Relaxed structures from a DFT study of Ge on In's site at the antiphase boundary on (110) in InP (F-43m)

They can include metastable forms and reference structures, such as a clean host or a free molecule. Learned potentials proposed many of the starting structures, and made any amorphous part.

A guest at one site (GeIn95P96, charge +1), relaxed in r2SCAN:
192
Lattice="0 11.8138 0 -12.5304 0 0 0 0 33.4291" pbc="T T T"
P -8.361 4.776 1.01
P -4.169 4.776 1.01
P 0 4.771 1.003
P -8.347 10.661 0.995
P -4.183 10.661 0.995
In -10.442 3.295 1.061
In -6.265 3.306 1.072
In -2.087 3.295 1.061
In -10.439 9.196 1.077
In -6.265 9.175 1.075
In -2.091 9.196 1.077
P 0 10.67 1.055
In -8.342 0.335 3.054
In -4.188 0.335 3.054
In 0 0.358 3.115
In -8.376 6.241 3.097
In -4.154 6.241 3.097
In 0.001 6.252 3.072
P -10.434 1.804 3.158
P -6.265 1.817 3.166
P -2.096 1.804 3.158
P -10.458 7.747 3.201
P -6.265 7.691 3.182
P -2.071 7.747 3.201
P -8.34 10.679 5.137
P -4.189 10.679 5.137
In -10.474 3.273 5.246
In -2.055 3.274 5.246
P -8.376 4.739 5.167
P -4.153 4.739 5.167
P 0.001 4.772 5.151
In -6.265 3.299 5.259
In -10.432 9.239 5.296
In -6.265 9.191 5.257
In -2.097 9.239 5.296
P 0.001 10.786 5.318
In -8.352 0.15 7.327
In -4.177 0.15 7.327
Ge 0.001 0.199 7.35
P -10.555 1.624 7.341
P -1.974 1.624 7.341
P -6.265 1.722 7.348
In -8.359 6.089 7.33
In -4.17 6.089 7.33
In 0.001 6.094 7.33
P -10.445 7.639 7.344
P -6.265 7.62 7.348
P -2.084 7.639 7.344
P -10.483 2.644 9.316
P -2.046 2.644 9.316
P -6.264 2.693 9.34
In -8.371 4.208 9.335
In -4.158 4.208 9.335
P -10.451 8.646 9.316
P -6.264 8.59 9.343
P -2.078 8.646 9.316
In 0.001 4.24 9.359
In -8.333 10.147 9.383
In -4.195 10.147 9.383
In 0.001 10.184 9.362
In -10.425 1.128 11.449
In -6.265 1.132 11.444
In -2.104 1.128 11.449
In -10.453 7.049 11.426
In -6.265 6.999 11.423
In -2.076 7.048 11.426
P -8.377 5.553 11.51
P -4.152 5.553 11.51
P 0.001 5.566 11.533
P 0.001 11.497 11.524
P -8.346 11.47 11.553
P -4.183 11.47 11.553
P -10.441 2.626 13.524
P -6.264 2.637 13.52
P -2.087 2.626 13.525
P -10.439 8.527 13.519
P -6.265 8.505 13.51
P -2.089 8.527 13.519
In -8.358 4.107 13.617
In -4.171 4.107 13.617
In 0.001 4.1 13.624
In -8.344 9.991 13.631
In -4.185 9.991 13.631
In 0.001 9.993 13.605
In -10.439 1.142 15.624
In -2.09 1.142 15.624
In -6.264 1.153 15.622
In -6.264 7.049 15.628
In -10.443 7.052 15.628
In -2.086 7.052 15.628
P -8.355 5.578 15.694
P -4.174 5.578 15.693
P 0.001 5.577 15.696
P -8.348 11.483 15.694
P -4.181 11.483 15.693
P 0.001 11.481 15.674
P -10.442 2.621 17.708
P -6.265 2.626 17.71
P -2.087 2.621 17.708
P -10.441 8.534 17.709
P -6.264 8.531 17.71
P -2.088 8.534 17.709
In -8.354 4.098 17.791
In -4.175 4.098 17.791
In 0.001 4.096 17.793
In -8.351 10.007 17.794
In -4.178 10.007 17.794
In 0.001 10.008 17.782
In -10.442 1.142 19.792
In -6.265 1.144 19.792
In -2.088 1.142 19.792
In -6.265 7.048 19.791
In -10.442 7.051 19.791
In -2.087 7.051 19.791
P -8.354 5.576 19.883
P -4.175 5.576 19.882
P 0.001 5.576 19.883
P -8.353 11.483 19.886
P -4.177 11.484 19.886
P 0.001 11.482 19.878
P -10.442 2.615 21.865
P -6.265 2.617 21.865
P -2.087 2.615 21.866
P -10.442 8.523 21.865
P -6.265 8.521 21.865
P -2.088 8.523 21.865
In -8.354 4.082 21.982
In -4.175 4.082 21.982
In 0.001 4.082 21.983
In -8.353 9.988 21.983
In -4.177 9.988 21.983
In 0.001 9.989 21.981
In -10.442 1.29 24.048
In -6.265 1.291 24.047
In -2.088 1.289 24.048
In -10.442 7.197 24.048
In -6.265 7.196 24.047
In -2.088 7.197 24.047
P -8.354 5.66 24.068
P -4.176 5.66 24.068
P 0 5.661 24.068
P -8.353 11.567 24.068
P -4.177 11.567 24.068
P 0 11.567 24.071
In -10.442 3.145 26.079
In -6.265 3.147 26.078
In -2.087 3.145 26.079
P -8.354 4.682 26.06
P -4.176 4.682 26.06
P 0 4.683 26.06
In -10.442 9.052 26.08
In -6.265 9.051 26.079
In -2.088 9.052 26.08
P -8.353 10.588 26.059
P -4.177 10.589 26.059
P 0 10.588 26.064
In -8.352 0.355 28.141
In -4.178 0.355 28.141
In -8.355 6.261 28.145
In -4.175 6.261 28.145
In 0 6.262 28.144
In 0 0.351 28.154
P -10.442 1.818 28.261
P -6.265 1.821 28.261
P -2.088 1.818 28.261
P -10.443 7.729 28.265
P -6.265 7.725 28.262
P -2.087 7.729 28.265
P -8.356 4.765 30.244
P -4.174 4.765 30.244
P 0 4.765 30.243
P -8.352 10.674 30.241
P -4.178 10.674 30.241
In -10.443 3.289 30.333
In -6.265 3.295 30.333
In -2.087 3.289 30.334
In -10.442 9.203 30.338
In -6.265 9.199 30.333
In -2.088 9.202 30.338
P 0 10.677 30.264
In -8.348 0.336 32.332
In -4.182 0.336 32.332
In -8.356 6.244 32.334
In -4.173 6.244 32.334
In 0 6.245 32.33
In 0 0.333 32.366
P -10.441 1.806 32.418
P -6.265 1.819 32.42
P -2.089 1.806 32.418
P -10.444 7.721 32.421
P -6.265 7.712 32.412
P -2.086 7.72 32.421

A guest at one site (GeIn95P96, charge +1), relaxed in r2SCAN:
192
Lattice="0 11.8138 0 -12.5304 0 0 0 0 33.4291" pbc="T T T"
P -8.346 4.756 0.996
P -4.176 4.762 0.993
P -0.005 4.755 0.995
P -4.176 10.639 1.015
P -12.517 10.695 1.034
P -8.365 10.696 1.035
In -10.441 3.31 1.103
In -6.256 3.282 1.061
In -2.095 3.282 1.061
In -10.441 9.203 1.077
In -6.286 9.184 1.102
In -2.065 9.184 1.102
In -4.175 0.32 3.072
In -8.341 0.359 3.118
In -0.01 0.359 3.117
In -12.49 6.211 3.073
In -8.39 6.211 3.073
In -4.175 6.224 3.073
P -6.252 1.815 3.169
P -2.098 1.815 3.169
P -10.44 7.72 3.177
P -6.285 7.67 3.194
P -2.066 7.67 3.194
P -10.44 1.897 3.313
P -4.175 10.665 5.147
P -12.393 4.668 5.155
P -8.487 4.668 5.155
P -4.175 4.757 5.156
P -8.345 10.666 5.155
P -0.005 10.666 5.155
Ge -10.44 3.3 5.253
In -6.275 3.272 5.273
In -2.075 3.272 5.273
In -10.44 9.214 5.266
In -6.258 9.194 5.259
In -2.092 9.194 5.259
P -10.44 1.794 7.212
In -8.351 0.208 7.309
In -4.175 0.169 7.333
In 0.001 0.208 7.309
In -12.499 6.074 7.34
In -8.381 6.074 7.341
In -4.175 6.086 7.336
P -10.44 7.639 7.344
P -6.276 7.609 7.323
P -2.074 7.609 7.323
P -6.255 1.723 7.36
P -2.095 1.723 7.36
P -10.44 2.72 9.248
P -6.256 2.701 9.349
P -2.094 2.701 9.349
P -10.441 8.61 9.338
P -6.288 8.605 9.31
P -2.062 8.605 9.31
In -8.336 4.236 9.374
In -4.175 4.247 9.376
In -0.015 4.236 9.374
In -4.175 10.122 9.356
In -12.51 10.164 9.359
In -8.371 10.164 9.359
In -10.441 1.129 11.396
In -6.255 1.123 11.439
In -2.096 1.123 11.439
In -10.441 7.035 11.437
In -6.271 7.045 11.425
In -2.08 7.045 11.425
P -12.528 5.568 11.54
P -8.354 5.568 11.54
P -4.176 5.585 11.541
P -8.352 11.482 11.533
P -4.176 11.456 11.531
P 0.001 11.482 11.533
P -10.442 2.624 13.491
P -6.26 2.625 13.52
P -2.093 2.625 13.52
P -10.442 8.531 13.521
P -6.269 8.533 13.517
P -2.084 8.533 13.517
In -8.351 4.095 13.621
In -4.176 4.107 13.622
In -0.002 4.095 13.621
In -12.527 10.007 13.621
In -8.356 10.007 13.621
In -4.176 10.001 13.624
In -10.442 1.15 15.607
In -6.263 1.149 15.624
In -2.091 1.149 15.625
In -10.442 7.053 15.625
In -6.268 7.055 15.621
In -2.086 7.055 15.621
P -8.355 5.577 15.693
P -4.177 5.584 15.696
P 0 5.576 15.693
P -8.354 11.49 15.691
P -4.177 11.485 15.694
P 0 11.49 15.691
P -10.443 2.625 17.701
P -6.265 2.627 17.711
P -2.09 2.627 17.711
P -10.443 8.534 17.71
P -6.268 8.534 17.709
P -2.088 8.534 17.709
In -8.355 4.1 17.791
In -4.178 4.103 17.791
In -0.001 4.1 17.791
In -8.356 10.01 17.789
In -4.178 10.007 17.791
In 0 10.01 17.789
In -10.444 1.146 19.787
In -6.266 1.144 19.791
In -2.091 1.145 19.791
In -10.444 7.052 19.791
In -6.268 7.052 19.79
In -2.089 7.052 19.79
P -8.356 5.577 19.885
P -4.178 5.58 19.886
P -0.001 5.577 19.885
P -8.355 11.485 19.884
P -4.178 11.483 19.885
P -0.001 11.485 19.884
P -10.444 2.616 21.868
P -6.267 2.616 21.867
P -2.091 2.616 21.867
P -10.444 8.524 21.868
P -6.268 8.523 21.867
P -2.089 8.524 21.867
In -8.355 4.082 21.982
In -4.179 4.083 21.982
In -0.002 4.082 21.982
In -8.356 9.99 21.982
In -4.179 9.988 21.982
In -0.001 9.99 21.982
In -6.266 1.289 24.047
In -2.091 1.289 24.047
In -10.444 7.197 24.048
In -6.268 7.197 24.048
In -2.089 7.197 24.048
In -10.444 1.29 24.051
P -8.356 5.659 24.072
P -4.178 5.662 24.07
P -0.001 5.659 24.072
P -8.355 11.568 24.072
P -4.178 11.565 24.071
P -0.002 11.567 24.072
In -10.443 3.141 26.091
In -6.265 3.144 26.079
In -2.091 3.144 26.079
P -8.355 4.679 26.063
P -4.178 4.683 26.062
P -0.001 4.679 26.063
In -10.443 9.051 26.081
In -6.268 9.051 26.082
In -2.088 9.05 26.082
P -8.356 10.59 26.065
P -4.178 10.587 26.063
P -0.001 10.59 26.065
In -8.354 0.355 28.148
In -4.178 0.353 28.145
In -0.001 0.355 28.148
In -8.356 6.256 28.146
In -4.178 6.262 28.144
In 0 6.256 28.146
P -10.443 1.82 28.282
P -6.265 1.82 28.265
P -2.091 1.82 28.265
P -10.443 7.724 28.266
P -6.269 7.724 28.268
P -2.087 7.725 28.268
P -8.354 4.761 30.25
P -4.177 4.773 30.249
P 0 4.761 30.25
P -4.177 10.667 30.243
In -6.261 3.29 30.338
In -2.094 3.291 30.338
In -10.442 9.199 30.335
In -6.268 9.198 30.339
In -2.086 9.198 30.339
P -12.529 10.675 30.251
P -8.356 10.675 30.251
In -10.442 3.287 30.364
In -8.351 0.331 32.344
In -4.176 0.312 32.343
In -0.002 0.332 32.344
In -12.529 6.247 32.33
In -8.354 6.247 32.33
In -4.176 6.256 32.337
P -6.259 1.798 32.416
P -2.094 1.798 32.416
P -10.442 7.723 32.423
P -6.272 7.726 32.43
P -2.081 7.726 32.43
P -10.442 1.804 32.462

A guest at one site (GeIn95P96, charge +1), relaxed in r2SCAN:
192
Lattice="0 11.8138 0 -12.5304 0 0 0 0 33.4291" pbc="T T T"
P -8.376 4.726 1.019
P -4.154 4.726 1.019
P 0 4.764 0.999
P -8.343 10.666 0.989
P -4.187 10.666 0.989
In -10.476 3.255 1.066
In -6.265 3.276 1.071
In -2.054 3.255 1.067
In -10.436 9.217 1.117
In -6.265 9.169 1.078
In -2.094 9.217 1.117
P 0 10.773 1.148
In -8.362 0.301 3.071
In -4.168 0.301 3.071
Ge 0.001 0.328 3.092
In -8.356 6.223 3.08
In -4.174 6.223 3.08
In 0.001 6.239 3.074
P -10.574 1.704 3.168
P -1.956 1.704 3.168
P -6.265 1.798 3.169
P -10.442 7.71 3.181
P -6.265 7.695 3.177
P -2.088 7.71 3.18
P 0 10.779 5.026
P -8.379 4.721 5.131
P -4.151 4.721 5.131
P 0 4.772 5.149
In -10.434 9.239 5.238
In -2.096 9.239 5.238
P -8.341 10.683 5.16
P -4.188 10.683 5.16
In -10.482 3.268 5.276
In -6.265 3.289 5.268
In -2.047 3.268 5.276
In -6.265 9.191 5.269
In 0.001 0.195 7.299
In -8.378 6.083 7.309
In -4.152 6.083 7.309
In 0.001 6.101 7.336
P -6.265 7.604 7.332
P -10.455 7.655 7.321
P -2.074 7.655 7.321
In -8.341 0.185 7.352
In -4.189 0.185 7.352
P -10.437 1.714 7.358
P -6.265 1.733 7.356
P -2.092 1.714 7.358
P -10.445 2.706 9.341
P -6.265 2.721 9.341
P -2.085 2.706 9.341
P -10.439 8.608 9.325
P -6.265 8.585 9.325
P -2.09 8.608 9.325
In 0.001 10.129 9.333
In 0.001 4.246 9.37
In -8.361 4.251 9.366
In -4.168 4.251 9.365
In -8.344 10.135 9.37
In -4.185 10.135 9.37
In -10.439 1.125 11.433
In -6.265 1.136 11.433
In -2.091 1.125 11.433
In -10.443 7.036 11.432
In -6.265 7.031 11.435
In -2.086 7.036 11.432
P -8.356 5.57 11.542
P -4.173 5.57 11.542
P 0.001 5.57 11.543
P -8.348 11.474 11.538
P -4.181 11.474 11.538
P 0.001 11.474 11.504
P -10.442 2.621 13.52
P -6.265 2.626 13.523
P -2.087 2.621 13.52
P -10.441 8.536 13.516
P -6.265 8.531 13.52
P -2.088 8.536 13.516
In -8.355 4.097 13.623
In -4.174 4.097 13.623
In 0.001 4.095 13.624
In -8.351 10.007 13.623
In -4.179 10.007 13.623
In 0.001 10.009 13.601
In -10.442 1.147 15.623
In -6.265 1.15 15.625
In -2.088 1.147 15.624
In -10.443 7.058 15.62
In -6.265 7.054 15.623
In -2.087 7.058 15.62
P -8.355 5.581 15.694
P -4.175 5.581 15.694
P 0.001 5.581 15.694
P -8.352 11.488 15.697
P -4.177 11.488 15.697
P 0.001 11.485 15.683
P -10.442 2.627 17.711
P -6.265 2.63 17.712
P -2.087 2.627 17.711
P -10.442 8.535 17.71
P -6.265 8.533 17.711
P -2.088 8.535 17.71
In -8.354 4.103 17.79
In -4.175 4.103 17.79
In 0.001 4.103 17.79
In -8.352 10.009 17.791
In -4.177 10.009 17.791
In 0.001 10.01 17.783
In -10.442 1.145 19.79
In -6.265 1.147 19.79
In -2.087 1.145 19.79
In -10.442 7.054 19.79
In -6.265 7.052 19.79
In -2.087 7.054 19.79
P -8.354 5.579 19.887
P -4.175 5.579 19.886
P 0.001 5.58 19.886
P -8.353 11.486 19.886
P -4.177 11.486 19.886
P 0.001 11.484 19.884
P -10.442 2.617 21.868
P -6.265 2.62 21.868
P -2.087 2.617 21.868
P -10.442 8.526 21.869
P -6.265 8.524 21.868
P -2.088 8.526 21.869
In -8.354 4.084 21.981
In -4.175 4.084 21.981
In 0.001 4.084 21.981
In -8.352 9.99 21.98
In -4.177 9.99 21.98
In 0.001 9.992 21.983
In -10.442 1.289 24.046
In -6.265 1.292 24.045
In -2.088 1.289 24.046
In -10.442 7.198 24.048
In -6.265 7.196 24.047
In -2.088 7.198 24.048
P -8.354 5.661 24.073
P -4.175 5.661 24.073
P 0 5.661 24.072
P -8.352 11.568 24.07
P -4.177 11.568 24.07
P 0 11.567 24.081
In -10.442 3.142 26.078
In -6.265 3.147 26.078
In -2.087 3.142 26.078
P -8.355 4.682 26.065
P -4.174 4.682 26.065
P 0 4.681 26.063
In -10.441 9.053 26.082
In -6.265 9.052 26.078
In -2.089 9.053 26.082
P -8.352 10.591 26.063
P -4.178 10.591 26.063
P 0 10.588 26.076
In -8.348 0.356 28.143
In -4.182 0.356 28.143
In -8.356 6.263 28.145
In -4.173 6.263 28.145
In 0 6.264 28.14
In 0 0.351 28.168
P -10.441 1.817 28.266
P -6.265 1.83 28.269
P -2.089 1.817 28.266
P -10.444 7.73 28.27
P -6.265 7.723 28.262
P -2.086 7.73 28.27
P 0 4.774 30.247
P -8.347 10.663 30.239
P -4.183 10.663 30.239
In -10.442 3.299 30.328
In -6.265 3.309 30.338
In -2.088 3.299 30.328
P -8.36 4.779 30.256
P -4.169 4.779 30.256
In -10.44 9.199 30.343
In -6.265 9.178 30.342
In -2.09 9.199 30.343
P 0 10.674 30.29
In -8.343 0.329 32.32
In -4.186 0.329 32.319
In 0 6.251 32.335
In 0 0.361 32.367
P -10.432 1.804 32.407
P -6.265 1.812 32.41
P -2.097 1.804 32.407
In -8.376 6.237 32.363
In -4.154 6.237 32.362
P -10.458 7.746 32.448
P -6.265 7.69 32.43
P -2.072 7.746 32.448

A guest at one site (GeIn95P96, charge +1), relaxed in r2SCAN:
192
Lattice="0 11.8138 0 -12.5304 0 0 0 0 33.4291" pbc="T T T"
P -12.398 4.655 0.999
P -8.485 4.655 0.999
P -4.176 4.751 1.001
P -4.176 10.646 0.998
P -8.352 10.657 0.997
P -0.001 10.657 0.997
Ge -10.441 3.283 1.053
In -6.272 3.251 1.079
In -2.081 3.251 1.079
In -10.441 9.187 1.079
In -6.265 9.171 1.077
In -2.087 9.171 1.077
In -8.348 0.362 3.034
In -0.004 0.362 3.034
P -10.442 1.913 3.01
In -4.176 0.314 3.074
In -12.493 6.207 3.084
In -8.39 6.207 3.085
In -4.176 6.232 3.082
P -6.255 1.809 3.181
P -2.098 1.809 3.181
P -10.442 7.719 3.175
P -6.289 7.679 3.156
P -2.064 7.679 3.157
P -12.511 10.714 5.12
P -8.372 10.713 5.12
P -4.176 10.653 5.138
In -10.442 3.32 5.242
P -8.347 4.761 5.161
P -4.176 4.772 5.159
P -0.005 4.761 5.161
In -6.289 9.212 5.244
In -2.064 9.212 5.244
In -6.255 3.299 5.284
In -2.097 3.299 5.285
In -10.442 9.224 5.272
In -8.349 0.183 7.332
In -4.176 0.171 7.329
In -0.003 0.183 7.332
P -10.441 1.713 7.317
In -8.354 6.103 7.343
In -4.176 6.112 7.336
In 0.001 6.103 7.343
P -10.442 7.641 7.346
P -6.272 7.646 7.339
P -2.081 7.646 7.339
P -6.26 1.718 7.351
P -2.092 1.718 7.351
P -10.441 2.705 9.309
P -6.26 2.705 9.338
P -2.092 2.705 9.338
P -10.441 8.613 9.341
P -6.267 8.612 9.337
P -2.085 8.612 9.337
In -8.351 4.238 9.365
In -4.176 4.25 9.367
In -0.002 4.238 9.365
In -8.353 10.147 9.369
In -4.176 10.144 9.371
In 0.001 10.147 9.369
In -10.441 1.134 11.421
In -6.262 1.131 11.435
In -2.09 1.131 11.435
In -10.441 7.034 11.434
In -6.267 7.035 11.433
In -2.086 7.035 11.433
P -12.529 5.566 11.54
P -8.354 5.566 11.54
P -4.176 5.572 11.544
P -8.353 11.482 11.539
P -4.176 11.477 11.543
P 0.001 11.482 11.539
P -10.441 2.625 13.518
P -6.264 2.626 13.525
P -2.088 2.626 13.525
P -10.441 8.533 13.522
P -6.266 8.533 13.521
P -2.086 8.533 13.521
In -8.353 4.098 13.624
In -4.176 4.1 13.625
In 0.001 4.098 13.624
In -12.529 10.008 13.621
In -8.354 10.008 13.621
In -4.176 10.005 13.623
In -10.442 1.149 15.622
In -6.264 1.149 15.624
In -2.088 1.149 15.624
In -10.442 7.057 15.623
In -6.266 7.057 15.623
In -2.087 7.057 15.623
P -8.354 5.581 15.698
P -4.176 5.583 15.699
P 0.001 5.581 15.698
P -8.353 11.488 15.697
P -4.176 11.487 15.698
P 0.001 11.488 15.697
P -10.442 2.627 17.716
P -6.264 2.628 17.714
P -2.088 2.628 17.714
P -10.442 8.535 17.714
P -6.266 8.535 17.714
P -2.087 8.535 17.714
In -8.353 4.102 17.791
In -4.176 4.104 17.791
In 0.001 4.102 17.791
In -8.354 10.01 17.791
In -4.176 10.008 17.791
In 0.001 10.01 17.791
In -10.441 1.146 19.796
In -6.264 1.145 19.79
In -2.088 1.145 19.79
In -10.441 7.053 19.791
In -6.266 7.053 19.792
In -2.087 7.053 19.792
P -8.354 5.578 19.89
P -4.176 5.581 19.889
P 0.001 5.579 19.89
P -8.353 11.486 19.89
P -4.176 11.484 19.889
P 0.001 11.486 19.89
P -10.441 2.616 21.88
P -6.264 2.617 21.869
P -2.089 2.617 21.869
P -10.441 8.524 21.872
P -6.266 8.524 21.873
P -2.086 8.524 21.873
In -8.353 4.081 21.981
In -4.176 4.083 21.98
In 0 4.081 21.981
In -8.354 9.992 21.982
In -4.176 9.989 21.981
In 0.001 9.992 21.982
In -6.262 1.29 24.045
In -2.09 1.29 24.045
In -10.441 7.191 24.046
In -6.267 7.193 24.048
In -2.085 7.193 24.048
In -10.441 1.29 24.061
P -12.529 5.654 24.076
P -8.354 5.654 24.076
P -4.176 5.661 24.073
P -8.353 11.57 24.077
P -4.176 11.565 24.074
P 0 11.57 24.077
In -10.441 3.137 26.109
In -6.258 3.144 26.078
In -2.094 3.143 26.078
P -8.352 4.677 26.069
P -4.176 4.691 26.069
P 0 4.677 26.069
In -10.441 9.049 26.075
In -6.267 9.049 26.079
In -2.085 9.049 26.079
P -12.528 10.588 26.067
P -8.354 10.588 26.067
P -4.176 10.581 26.062
In -8.35 0.348 28.149
In -0.003 0.348 28.149
In -12.529 6.268 28.135
In -8.354 6.268 28.135
In -4.176 6.277 28.144
In -4.176 0.329 28.151
P -10.441 1.809 28.306
P -6.259 1.807 28.26
P -2.094 1.807 28.26
P -10.441 7.734 28.268
P -6.272 7.738 28.275
P -2.08 7.738 28.275
P -8.346 4.758 30.232
P -4.176 4.766 30.233
P -0.007 4.758 30.232
In -6.256 3.284 30.321
In -2.097 3.284 30.321
In -10.441 9.205 30.339
P -4.176 10.642 30.257
P -12.517 10.698 30.275
P -8.366 10.698 30.275
In -10.442 3.316 30.355
In -6.287 9.188 30.365
In -2.066 9.188 30.365
In -4.176 0.31 32.337
In -12.493 6.207 32.328
In -8.389 6.207 32.328
In -4.176 6.223 32.332
In -8.345 0.356 32.374
In -0.008 0.356 32.374
P -6.253 1.81 32.408
P -2.1 1.81 32.408
P -10.441 7.715 32.418
P -6.287 7.671 32.436
P -2.066 7.671 32.436
P -10.442 1.905 32.541
